Relaxed surfaces of TiV2C (Cmcm)

Miller indices refer to the conventional cell with roughly a = 3.1 Å, b = 8.8 Å, c = 6.9 Å. A slab's termination, or an adsorbate's site, needn't be the most stable one. Unless it was free, the lattice is the bulk crystal's, which may come from another functional.

A (021) slab (6 C, 6 Ti and 12 V atoms), relaxed in r2SCAN:
24
Lattice="3.0681 0 0 1.5341 8.1169 0 0 0 24.6566" pbc="T T F"
Ti 3.068 0.164 7.457
V 3.068 5.817 7.693
V 1.534 2.251 8.109
C 1.534 4.593 8.107
V 3.068 3.732 9.174
C 3.068 1.502 9.482
V 3.068 8.099 9.499
Ti 1.534 5.863 9.975
Ti 1.534 2.445 11.053
V 3.068 0.216 11.382
C 3.068 6.817 11.487
V 3.068 4.524 11.827
V 1.534 6.09 12.829
C 1.534 3.797 13.169
V 3.068 2.281 13.274
Ti 1.534 0.052 13.604
Ti 3.068 4.751 14.681
C 3.068 0.995 15.175
V 1.534 2.515 15.157
V 1.534 6.882 15.482
V 1.534 0.246 16.547
C 3.068 6.021 16.549
V 1.534 4.797 16.964
Ti 3.068 2.333 17.199

A (041) slab (10 C, 10 Ti and 20 V atoms), relaxed in r2SCAN:
40
Lattice="3.0681 0 0 1.5341 14.3709 0 0 0 24.3966" pbc="T T F"
V 1.534 12.557 7.44
V 1.534 1.655 7.814
C 3.068 0.381 7.908
Ti 3.068 7.684 8.028
Ti 3.068 4.235 8.17
V 1.534 9.96 8.189
C 3.068 11.469 8.588
V 3.068 13.668 8.779
V 1.534 5.945 9.4
C 1.534 8.225 9.614
Ti 3.068 1.162 10.048
V 3.068 9.714 9.987
V 1.534 3.432 10.12
Ti 1.534 11.965 10.303
C 3.068 4.922 10.544
V 3.068 7.207 10.786
V 3.068 13.777 11.537
C 1.534 1.713 11.743
V 3.068 3.203 11.991
Ti 1.534 9.001 12.116
Ti 1.534 5.458 12.281
V 3.068 11.256 12.405
C 1.534 12.746 12.654
V 3.068 0.682 12.86
V 3.068 7.252 13.61
C 3.068 9.537 13.852
Ti 1.534 2.494 14.093
V 1.534 11.027 14.276
Ti 3.068 13.297 14.349
V 3.068 4.745 14.41
C 1.534 6.234 14.782
V 1.534 8.514 14.997
V 3.068 0.791 15.617
C 3.068 2.99 15.808
V 1.534 4.498 16.208
Ti 3.068 10.224 16.226
Ti 3.068 6.775 16.369
C 3.068 14.078 16.489
V 1.534 12.803 16.582
V 1.534 1.901 16.956

A (010) slab (6 C, 6 Ti and 12 V atoms), relaxed in r2SCAN with the first 8 atoms held:
24
Lattice="3.0681 0 0 0 6.8469 0 0 0 26.9028" pbc="T T F"
V 1.534 0.387 11.709
V 1.534 3.037 11.709
C 0 1.712 12.447
C 1.534 5.135 12.675
V 0 3.81 13.413
V 0 6.46 13.413
Ti 1.534 1.712 14.288
Ti 1.534 5.135 15.193
V 0 0.709 7.202
V 0 2.714 7.202
C 1.534 1.712 8.31
C 0 5.135 8.648
V 1.534 3.829 8.914
V 1.534 6.441 8.914
Ti 0 1.712 9.949
Ti 0 5.135 10.876
V 0 0.399 16.11
V 0 3.025 16.11
C 1.534 1.712 16.917
C 0 5.135 16.987
V 1.534 3.809 17.788
V 1.534 6.461 17.788
Ti 0 1.712 18.612
Ti 0 5.135 19.314

A (023) slab (12 C, 12 Ti and 24 V atoms), relaxed in r2SCAN:
48
Lattice="3.0681 0 0 1.5341 14.7622 0 0 0 25.9267" pbc="T T F"
Ti 3.068 7.733 7.64
V 3.068 10.171 7.624
C 1.534 14.297 7.705
V 3.068 3.357 7.835
V 3.068 13.012 8.038
Ti 1.534 1.026 8.098
V 1.534 5.105 8.114
C 1.534 9.111 8.629
C 1.534 3.37 9.396
Ti 1.534 11.239 9.619
V 1.534 14.059 9.721
V 1.534 7.166 9.802
V 3.068 9.065 10.06
V 3.068 2.06 10.15
Ti 3.068 4.95 10.269
C 3.068 12.796 10.487
C 3.068 7.21 11.368
Ti 1.534 0.297 11.652
V 1.534 3.167 11.657
V 3.068 11.003 11.909
V 1.534 12.867 12.005
V 1.534 5.936 12.219
Ti 1.534 8.808 12.288
C 3.068 1.913 12.489
C 1.534 11.047 13.438
Ti 3.068 4.152 13.638
V 3.068 7.023 13.708
V 3.068 0.093 13.922
V 1.534 1.956 14.018
V 3.068 9.792 14.27
Ti 3.068 12.662 14.274
C 1.534 5.75 14.559
C 1.534 0.164 15.439
Ti 1.534 8.009 15.658
V 1.534 10.899 15.776
V 1.534 3.895 15.867
V 3.068 5.793 16.125
V 1.534 13.662 16.206
Ti 3.068 1.721 16.308
C 3.068 9.589 16.531
C 3.068 3.849 17.297
V 3.068 7.854 17.812
Ti 3.068 11.933 17.828
V 3.068 14.71 17.889
V 1.534 9.602 18.092
C 1.534 13.425 18.222
V 1.534 2.789 18.303
Ti 1.534 5.226 18.287

A (011) slab (16 C, 16 Ti and 32 V atoms), relaxed in r2SCAN:
64
Lattice="3.0681 0 0 0 22.1719 0 0 0 26.0287" pbc="T T F"
Ti 0 3.406 7.533
V 1.534 5.572 7.457
V 0 7.304 8
Ti 1.534 9.953 7.976
V 1.534 12.356 8.403
V 1.534 1.196 8.482
C 0 5.362 8.985
C 0 11.131 9.201
C 0 0.169 9.274
C 0 16.398 9.273
V 1.534 15.091 9.354
V 1.534 3.931 9.504
V 0 9.01 10.017
Ti 1.534 17.811 9.981
V 0 20.146 10.024
Ti 1.534 6.75 10.103
Ti 0 13.055 10.548
Ti 0 1.964 10.641
V 1.534 10.833 10.597
V 1.534 21.865 10.565
V 0 4.756 11.183
V 0 15.826 11.209
C 1.534 8.77 11.561
C 1.534 19.832 11.572
C 1.534 14.431 11.689
C 1.534 3.36 11.773
V 0 18.454 12.147
V 0 7.37 12.189
Ti 0 10.184 12.749
V 1.534 12.414 12.749
Ti 0 21.248 12.73
V 1.534 1.318 12.821
V 0 14.225 13.208
V 0 3.129 13.28
Ti 1.534 5.359 13.279
Ti 1.534 16.466 13.299
V 1.534 8.172 13.839
V 1.534 19.261 13.882
C 0 1.112 14.339
C 0 12.183 14.255
C 0 6.773 14.468
C 0 17.883 14.457
V 1.534 10.787 14.845
V 1.534 21.888 14.819
V 0 4.71 15.431
Ti 1.534 13.579 15.387
Ti 1.534 2.487 15.481
V 0 15.849 15.463
Ti 0 8.793 15.926
V 1.534 6.533 16.011
V 1.534 17.568 16.005
Ti 0 19.903 16.047
V 0 11.612 16.524
V 0 0.452 16.674
C 1.534 4.411 16.828
C 1.534 15.373 16.754
C 1.534 21.317 16.756
C 1.534 10.18 17.043
V 0 14.347 17.546
V 0 3.187 17.625
V 1.534 8.238 18.029
Ti 0 5.59 18.052
Ti 1.534 12.137 18.496
V 0 9.971 18.572
